Relaxed structures from a DFT study of N on P's site next to a vacancy of P in InP (F-43m)

They can include metastable forms, forms that only their symmetry keeps from distorting, and reference structures, such as a clean host or a free molecule. Many lattices were held, and may come from another functional. Learned potentials proposed many of the starting structures, and made any amorphous part.

A supercell with the defect (32 In, 1 N and 30 P atoms, charge +3), relaxed in HSE06:
63
Lattice="0 0 11.8134 0 11.8135 0 -11.8135 0 0" pbc="T T T"
In -8.933 2.911 0.004
In -5.862 5.977 0
In -2.736 8.983 0.203
In -0.123 11.596 0.202
P -7.43 4.479 1.415
P -10.385 1.399 1.469
P -1.434 4.446 1.522
P -10.354 7.406 1.456
P -4.353 7.432 1.469
P -7.396 10.296 1.521
N -1.394 10.254 1.507
In -0.061 8.92 2.814
In -11.762 2.923 2.949
In -5.876 8.81 2.949
In -2.952 5.941 2.953
In -8.904 5.954 2.97
In -8.892 11.812 2.951
In -2.439 11.299 3.07
In -6.254 3.301 3.264
P -1.46 1.424 4.369
P -10.334 4.421 4.431
P -7.374 7.383 4.433
P -1.454 7.416 4.384
P -10.37 10.316 4.383
P -4.379 10.322 4.368
P -7.398 1.434 4.455
P -4.389 4.446 4.456
In -2.945 2.902 5.904
In -8.886 2.953 5.939
In -11.808 5.916 5.896
In -5.909 5.935 5.942
In -2.919 8.842 5.911
In -8.873 8.857 5.895
In -11.795 11.777 5.914
In -5.857 11.805 5.906
P -10.348 1.453 7.383
P -4.41 1.457 7.385
P -7.378 4.423 7.382
P -1.473 4.408 7.382
P -10.331 7.377 7.38
P -4.406 7.395 7.383
P -7.365 10.334 7.384
P -1.466 10.324 7.393
In -5.893 2.942 8.817
In -8.859 5.901 8.848
In -2.95 11.805 8.845
In -11.802 2.916 8.867
In -2.92 5.953 8.859
In -11.799 8.841 8.861
In -5.872 8.847 8.867
In -8.906 11.785 8.861
P -7.402 1.505 10.315
P -10.338 4.415 10.326
P -4.453 4.45 10.313
P -7.371 7.382 10.323
P -1.445 1.356 10.407
P -1.465 7.431 10.393
P -10.386 10.325 10.39
P -4.312 10.302 10.408
In -2.626 3.254 11.506
In -6.205 11.492 11.507
In -11.781 5.921 11.788
In -8.872 8.832 11.785

A supercell with the defect (32 In, 1 N and 30 P atoms, charge +3), relaxed in PBEsol:
63
Lattice="0 0 11.8134 0 11.8135 0 -11.8135 0 0" pbc="T T T"
In -8.935 2.913 0.001
In -2.733 8.981 0.205
In -0.121 11.595 0.204
P -7.438 4.488 1.408
P -10.385 1.4 1.468
P -1.43 4.448 1.523
P -10.354 7.406 1.455
P -4.352 7.432 1.467
N -1.385 10.245 1.505
P -7.399 10.292 1.525
In -0.06 8.919 2.817
In -8.894 0 2.952
In -11.762 2.922 2.95
In -2.953 5.94 2.951
In -8.905 5.954 2.971
In -5.874 8.807 2.95
In -2.435 11.292 3.074
In -6.267 3.311 3.269
P -1.455 1.424 4.375
P -10.335 4.422 4.433
P -7.376 7.384 4.435
P -1.454 7.413 4.385
P -10.369 10.316 4.385
P -4.38 10.314 4.376
P -7.402 1.433 4.461
P -4.388 4.448 4.459
In -2.945 2.9 5.902
In -8.887 2.955 5.939
In -11.809 5.915 5.898
In -5.908 5.935 5.94
In -2.916 8.84 5.913
In -8.872 8.857 5.896
In -11.795 11.776 5.915
In -5.855 11.805 5.907
P -10.348 1.454 7.384
P -4.409 1.457 7.386
P -7.38 4.426 7.381
P -1.473 4.407 7.381
P -10.332 7.378 7.379
P -4.405 7.394 7.384
P -7.364 10.334 7.384
P -1.464 10.322 7.395
In -5.893 2.945 8.814
In -8.86 5.903 8.846
In -2.948 11.804 8.845
In -11.804 2.915 8.868
In -2.92 5.95 8.86
In -11.798 8.841 8.862
In -5.87 8.849 8.868
In -8.905 11.785 8.861
P -7.407 1.51 10.309
P -10.339 4.418 10.322
P -4.457 4.454 10.31
P -7.374 7.384 10.32
P -1.437 1.353 10.404
P -1.464 7.431 10.391
P -10.386 10.325 10.388
P -4.308 10.294 10.404
In -2.623 3.256 11.501
In -6.211 11.487 11.499
In -11.783 5.92 11.787
In -5.864 5.983 11.81
In -8.87 8.836 11.786

A supercell with the defect (32 In, 1 N and 30 P atoms, charge +3), relaxed in RPBE:
63
Lattice="0 0 11.8134 0 11.8135 0 -11.8135 0 0" pbc="T T T"
In -8.934 2.914 0.002
In -5.869 5.983 -0.001
In -2.739 8.976 0.2
In -0.118 11.6 0.195
P -7.423 4.471 1.406
P -10.384 1.4 1.465
P -1.442 4.435 1.531
P -10.351 7.401 1.455
P -4.355 7.429 1.467
P -7.391 10.302 1.53
N -1.393 10.254 1.499
In -0.058 8.92 2.822
In -8.892 0.001 2.953
In -11.755 2.926 2.951
In -8.895 5.945 2.968
In -2.953 5.94 2.954
In -5.878 8.806 2.951
In -2.475 11.341 3.033
In -6.216 3.264 3.227
P -1.468 1.437 4.362
P -10.33 4.422 4.436
P -7.375 7.382 4.435
P -1.454 7.415 4.386
P -10.369 10.317 4.386
P -4.391 10.338 4.356
P -7.39 1.429 4.451
P -4.381 4.437 4.451
In -8.881 2.949 5.936
In -2.943 2.902 5.905
In -11.812 5.915 5.898
In -5.905 5.93 5.935
In -8.872 8.859 5.898
In -2.925 8.855 5.897
In -11.805 11.779 5.907
In -5.857 11.804 5.908
P -10.349 1.451 7.386
P -4.41 1.458 7.387
P -7.38 4.426 7.379
P -1.473 4.404 7.386
P -10.331 7.377 7.379
P -4.4 7.395 7.38
P -7.36 10.333 7.387
P -1.468 10.323 7.391
In -5.896 2.946 8.812
In -8.86 5.903 8.849
In -2.95 11.804 8.844
In 0.001 2.909 8.879
In -2.922 5.943 8.865
In -11.801 8.841 8.86
In -5.86 8.857 8.871
In -8.895 11.785 8.867
P -7.395 1.514 10.321
P -10.341 4.415 10.323
P -4.465 4.445 10.32
P -7.37 7.388 10.318
P -1.452 1.348 10.416
P -1.468 7.427 10.391
P -10.385 10.328 10.386
P -4.303 10.305 10.418
In -2.668 3.22 11.542
In -6.171 11.529 11.543
In -11.791 5.91 11.791
In -8.865 8.841 11.785

A supercell with the defect (32 In, 1 N and 30 P atoms, charge +3), relaxed in r2SCAN:
63
Lattice="0 0 11.8134 0 11.8135 0 -11.8135 0 0" pbc="T T T"
In -8.933 2.91 0.003
In -5.864 5.98 0.003
In -2.735 8.979 0.201
In -0.119 11.595 0.2
P -7.429 4.476 1.414
P -10.384 1.399 1.47
P -1.437 4.443 1.524
P -10.356 7.403 1.455
P -4.352 7.431 1.47
N -1.389 10.249 1.503
P -7.396 10.298 1.524
In -0.06 8.921 2.817
In -11.762 2.924 2.949
In -5.877 8.809 2.949
In -8.892 0 2.955
In -2.953 5.939 2.955
In -8.904 5.951 2.969
In -2.449 11.31 3.054
In -6.244 3.291 3.256
P -1.464 1.427 4.364
P -10.334 4.421 4.433
P -7.374 7.381 4.432
P -1.454 7.416 4.386
P -10.369 10.315 4.386
P -4.381 10.325 4.364
P -7.396 1.435 4.457
P -4.387 4.443 4.456
In -2.946 2.9 5.905
In -8.886 2.955 5.939
In -11.809 5.916 5.897
In -5.908 5.933 5.939
In -2.919 8.846 5.909
In -8.869 8.855 5.897
In -11.799 11.779 5.909
In -5.853 11.806 5.905
P -10.35 1.453 7.382
P -4.41 1.457 7.389
P -7.38 4.426 7.383
P -1.474 4.407 7.383
P -10.329 7.376 7.379
P -4.406 7.397 7.382
P -7.361 10.335 7.383
P -1.466 10.326 7.393
In -5.897 2.944 8.816
In -2.947 11.807 8.848
In -11.804 2.916 8.868
In -8.859 5.905 8.852
In -2.923 5.951 8.859
In -11.797 8.843 8.858
In -5.87 8.851 8.868
In -8.904 11.783 8.859
P -7.403 1.505 10.315
P -10.338 4.415 10.325
P -4.458 4.449 10.316
P -7.368 7.385 10.325
P -1.443 1.355 10.411
P -1.464 7.43 10.389
P -10.383 10.324 10.388
P -4.309 10.303 10.411
In -2.637 3.246 11.514
In -6.199 11.498 11.514
In -11.786 5.917 11.787
In -8.87 8.834 11.787
